Relaxed structures from a DFT study of interstitial H in amorphous In-Ga-Zn oxide (In:Ga:Zn = 2:3:1)

They can include metastable forms and reference structures, such as a clean host or a free molecule. Learned potentials proposed many of the starting structures, and made any amorphous part.

A periodic cell (Ga36HIn24O102Zn12, charge -1), relaxed in HSE06:
175
Lattice="13.0351 0 0 0 13.0351 0 0 0 13.0351" pbc="T T T"
Ga 1.705 0.988 0
O 4.25 7.333 0.121
O 0.719 7.713 0.101
O 2.369 9.956 0.056
Ga 5.519 3.409 0.319
O 3.52 0.888 0.389
O 6.843 4.655 0.447
Ga 12.966 5.884 0.492
O 5.122 10.094 0.52
Ga 3.504 5.667 0.614
O 12.57 4.009 0.83
O 8.325 10.258 0.798
O 8.361 0.132 0.908
H 1.036 8.085 0.932
In 6.698 11.558 0.968
O 8.182 7.458 1.25
In 0.446 10.964 1.262
Ga 12.061 1.151 1.403
O 9.605 4.711 1.444
O 1.833 5.532 1.385
O 12.051 9.386 1.418
O 0.817 1.577 1.508
Zn 9.994 6.597 1.46
Ga 4.519 8.643 1.522
In 9.893 11.721 1.557
O 11.866 12.384 1.696
O 5.474 2.618 1.989
In 1.246 3.565 2.04
O 4.641 5.447 2.034
In 6.615 6.171 1.972
Ga 4.292 1.161 2.056
Zn 7.22 1.367 2.088
O 5.779 13.023 2.068
O 12.037 6.176 2.22
O 11.03 2.159 2.554
O 5.983 8.166 2.555
O 3.101 8.609 2.644
In 11.231 4.267 2.737
In 8.271 9.082 2.799
O 2.958 2.724 2.902
O 10.022 10.282 3.023
In 11.961 8.102 3.104
O 7.185 10.937 3.087
Zn 4.418 4.017 3.243
O 1.143 11.129 3.207
In 1.648 7.209 3.292
O 9.853 7.557 3.282
O 8.138 2.397 3.374
O 9.466 12.886 3.433
O 3.707 0.248 3.559
O 0.121 3.991 3.718
Ga 9.743 1.613 3.758
O 7.313 5.514 3.754
Zn 5.31 12.078 3.866
In 2.672 10.052 4.181
Ga 2.655 1.502 4.315
Ga 8.122 12.004 4.263
Zn 7.176 3.676 4.457
Zn 5.695 8.766 4.462
O 4.638 10.391 4.484
O 0.93 0.951 4.564
O 10.213 4.77 4.603
O 2.44 5.719 4.617
Ga 10.81 10.715 4.625
In 8.866 6.409 4.689
Ga 0.586 12.196 4.658
O 11.849 9.213 4.833
O 5.266 3.696 4.881
O 7.677 8.696 4.883
O 6.736 12.96 4.977
Ga 0.782 5.005 5.069
O 11.851 12.133 5.106
O 2.003 8.407 5.343
O 10.339 1.939 5.479
O 9.175 11.071 5.521
O 1.909 11.375 5.731
O 5.223 7.372 5.779
O 2.814 2.334 5.929
O 12.924 6.436 5.852
Ga 9.874 3.636 6.036
Zn 0.66 2.069 6.152
O 8.046 3.76 6.235
Ga 4.188 3.514 6.286
In 3.244 6.96 6.253
Ga 8.059 9.818 6.304
In 0.054 8.575 6.376
Zn 11.1 0.385 6.463
O 0.505 3.954 6.555
O 8.286 6.784 6.675
Ga 6.273 12.694 6.735
O 6.588 10.833 6.79
O 4.45 12.858 6.881
Ga 6.436 7.036 7.1
Ga 3.092 11.584 7.091
O 3.418 4.972 7.189
O 12.68 1.005 7.356
O 10.809 4.439 7.441
Ga 12.142 5.737 7.375
O 12.149 10.109 7.463
O 5.016 2.743 7.732
O 11.264 7.327 7.692
O 7.106 0.874 7.811
Ga 9.511 7.546 7.831
O 9.078 9.381 7.801
O 9.922 12.657 7.83
In 7.073 3.128 7.917
O 3.686 10.005 7.89
Zn 10.516 10.878 8.025
In 1.729 4.16 8.236
O 6.088 5.625 8.221
O 1.082 8.341 8.178
O 6.403 8.543 8.245
Ga 5.5 10.152 8.188
O 3.622 7.274 8.339
In 3.771 1.236 8.425
O 2.506 12.574 8.521
O 9.122 2.403 8.582
Ga 8.715 0.632 8.66
O 1.882 2.176 8.676
O 0.258 5.478 8.844
Ga 0.329 1.226 9.01
Ga 4.308 5.654 8.972
Ga 2.68 8.703 9.108
O 5.825 11.607 9.232
In 10.678 3.451 9.257
In 12.662 9.391 9.328
O 8.844 7.104 9.507
Zn 7.713 8.824 9.62
O 3.037 4.501 9.839
O 12.273 2.38 9.941
O 7.045 3.768 9.873
O 11.294 10.92 9.93
O 1.619 10.141 10.099
Ga 2.099 11.918 10.157
O 0.533 12.899 10.217
In 7.138 5.803 10.292
Ga 0.565 6.456 10.392
O 8.174 0.359 10.484
O 4.008 1.676 10.519
O 12.181 7.68 10.509
O 5.059 6.074 10.643
Ga 6.961 11.886 10.582
O 1.973 7.65 10.671
O 4.152 9.247 10.8
O 7.984 10.362 10.761
O 10.993 4.604 10.863
Zn 7.265 2.309 11.022
In 10.383 6.597 11.016
Zn 9.847 10.546 11.099
Ga 3.103 3.216 11.154
O 6.753 7.92 11.27
Ga 4.896 7.706 11.419
O 3.455 12.106 11.376
In 12.258 12.084 11.558
In 12.553 3.348 11.826
O 0.531 5.283 11.791
O 8.599 5.798 11.805
Ga 1.451 9.046 11.806
Ga 4.653 0.573 11.909
O 1.563 2.455 11.899
O 10.042 8.758 11.888
O 12.806 9.976 12.017
O 8.799 2.763 12.145
O 5.971 12.243 12.089
Ga 3.918 10.511 12.188
In 9.506 0.882 12.363
O 5.938 1.933 12.35
O 10.342 11.976 12.363
O 11.558 1.457 12.638
In 8.093 8.63 12.599
O 3.901 4.088 12.673
Ga 11.752 8.618 12.768
O 0.879 12.409 12.832
Ga 8.647 4.379 12.989
O 11.285 6.802 12.95

A periodic cell (Ga36In24O102Zn12), relaxed in r2SCAN:
174
Lattice="13.0351 0 0 0 13.0351 0 0 0 13.0351" pbc="T T T"
Ga 1.712 1.052 0.003
O 0.623 7.85 0.038
O 2.495 10.012 0.023
O 4.297 7.326 0.08
O 11.284 6.816 0.183
Ga 5.55 3.339 0.299
O 3.529 0.91 0.376
O 6.837 4.623 0.463
Ga 3.592 5.646 0.534
Ga 0.09 6.113 0.548
O 5.211 10.051 0.478
O 8.38 10.244 0.847
O 8.386 0.089 0.957
O 12.531 4.286 0.995
In 6.74 11.568 0.969
O 8.038 7.491 1.218
In 0.538 10.938 1.156
O 11.866 9.62 1.316
Ga 12.075 1.124 1.445
O 1.937 5.569 1.37
Zn 9.767 6.598 1.363
O 0.804 1.659 1.503
O 9.59 4.7 1.495
Ga 4.486 8.66 1.473
In 10.008 11.581 1.56
O 11.923 12.372 1.739
O 5.473 2.608 2
In 6.547 6.163 1.984
Ga 4.287 1.144 2.057
Zn 7.223 1.329 2.106
In 1.241 3.616 2.073
O 4.581 5.475 2.077
O 5.771 13.008 2.072
O 12.892 6.812 2.55
O 2.996 8.596 2.532
O 11.019 2.115 2.589
O 5.894 8.169 2.6
In 11.176 4.206 2.765
In 8.14 9.052 2.806
O 2.941 2.732 2.926
In 11.601 8.399 2.963
In 1.851 6.99 3.109
O 10.008 10.144 3.121
O 7.146 10.923 3.113
Zn 4.43 3.994 3.242
O 9.77 7.404 3.203
O 1.103 11.08 3.167
O 8.156 2.337 3.393
O 9.522 12.778 3.473
O 3.686 0.226 3.554
O 0.042 4.035 3.716
O 7.274 5.451 3.743
Ga 9.75 1.525 3.794
Zn 5.291 12.059 3.875
In 2.626 10.011 4.138
Ga 2.648 1.486 4.327
Ga 8.103 11.983 4.284
Zn 7.161 3.605 4.453
Zn 5.646 8.75 4.505
O 4.591 10.363 4.46
O 0.914 0.93 4.557
O 10.231 4.757 4.626
O 2.405 5.6 4.584
Ga 0.566 12.167 4.623
In 8.805 6.338 4.73
Ga 10.785 10.751 4.711
O 11.917 9.273 4.775
O 5.257 3.64 4.885
O 7.653 8.633 4.898
O 6.723 12.961 4.973
Ga 0.718 4.985 5.102
O 1.897 8.266 5.113
O 11.844 12.158 5.145
O 10.335 1.914 5.51
O 9.139 11.045 5.571
O 1.871 11.311 5.709
O 5.171 7.332 5.766
O 12.921 6.417 5.903
O 2.793 2.29 5.966
Ga 9.877 3.612 6.078
Zn 0.652 2.024 6.167
O 8.043 3.787 6.215
In 3.168 6.941 6.237
Ga 4.159 3.505 6.287
In 0.015 8.546 6.348
Ga 8.025 9.768 6.329
Zn 11.095 0.385 6.523
O 0.458 3.909 6.571
O 8.26 6.757 6.713
O 6.545 10.801 6.745
Ga 6.269 12.682 6.743
O 4.44 12.854 6.835
Ga 3.087 11.573 7.045
Ga 6.389 7 7.1
O 3.366 4.969 7.165
O 12.659 1.025 7.404
Ga 12.116 5.743 7.432
O 12.118 10.092 7.44
O 10.769 4.461 7.493
O 11.263 7.359 7.696
O 7.075 0.897 7.806
O 4.983 2.778 7.762
O 9.047 9.359 7.843
O 3.684 9.986 7.836
In 7.044 3.198 7.922
Ga 9.501 7.513 7.864
O 9.895 12.641 7.85
Zn 10.497 10.863 8.043
O 1.118 8.328 8.11
In 1.689 4.161 8.249
O 6.071 5.553 8.189
O 6.399 8.515 8.231
Ga 5.488 10.128 8.181
O 3.648 7.274 8.306
In 3.754 1.228 8.405
O 2.493 12.563 8.475
O 9.114 2.419 8.55
Ga 8.687 0.646 8.652
O 1.876 2.189 8.746
O 0.231 5.487 8.897
Ga 4.3 5.64 8.958
Ga 0.3 1.274 9.059
Ga 2.701 8.707 9.088
O 5.878 11.595 9.194
In 10.636 3.469 9.335
In 12.699 9.384 9.314
O 8.863 7.073 9.548
Zn 7.732 8.832 9.589
O 3.005 4.546 9.846
O 7.083 3.777 9.915
O 11.304 10.898 9.915
O 12.25 2.41 10.018
O 1.647 10.113 10.065
Ga 2.096 11.899 10.116
O 0.544 12.901 10.199
In 7.166 5.811 10.341
Ga 0.614 6.463 10.448
O 8.162 0.362 10.491
O 4.024 1.704 10.511
O 5.062 6.065 10.628
O 12.208 7.684 10.556
Ga 6.98 11.873 10.578
O 2.055 7.639 10.654
O 4.231 9.284 10.727
O 8.009 10.34 10.808
Zn 7.283 2.263 10.998
O 10.979 4.631 10.953
Ga 3.089 3.225 11.122
In 10.41 6.63 11.118
Zn 9.895 10.512 11.108
O 6.774 7.905 11.221
O 3.475 12.131 11.306
Ga 4.909 7.72 11.362
In 12.282 12.092 11.542
Ga 4.647 0.568 11.882
O 1.549 2.532 11.933
In 12.531 3.43 11.927
O 0.572 5.305 11.861
O 8.619 5.83 11.909
O 10.091 8.72 11.913
Ga 1.523 8.99 11.885
O 12.895 10.075 12.02
O 8.814 2.755 12.134
Ga 4.034 10.559 12.12
O 5.935 12.176 12.073
In 9.525 0.876 12.421
O 5.992 1.856 12.359
O 10.366 11.974 12.365
O 3.949 4.059 12.646
In 8.083 8.689 12.555
O 11.556 1.551 12.714
Ga 11.891 8.614 12.754
O 0.9 12.485 12.825
Ga 8.643 4.343 13.008
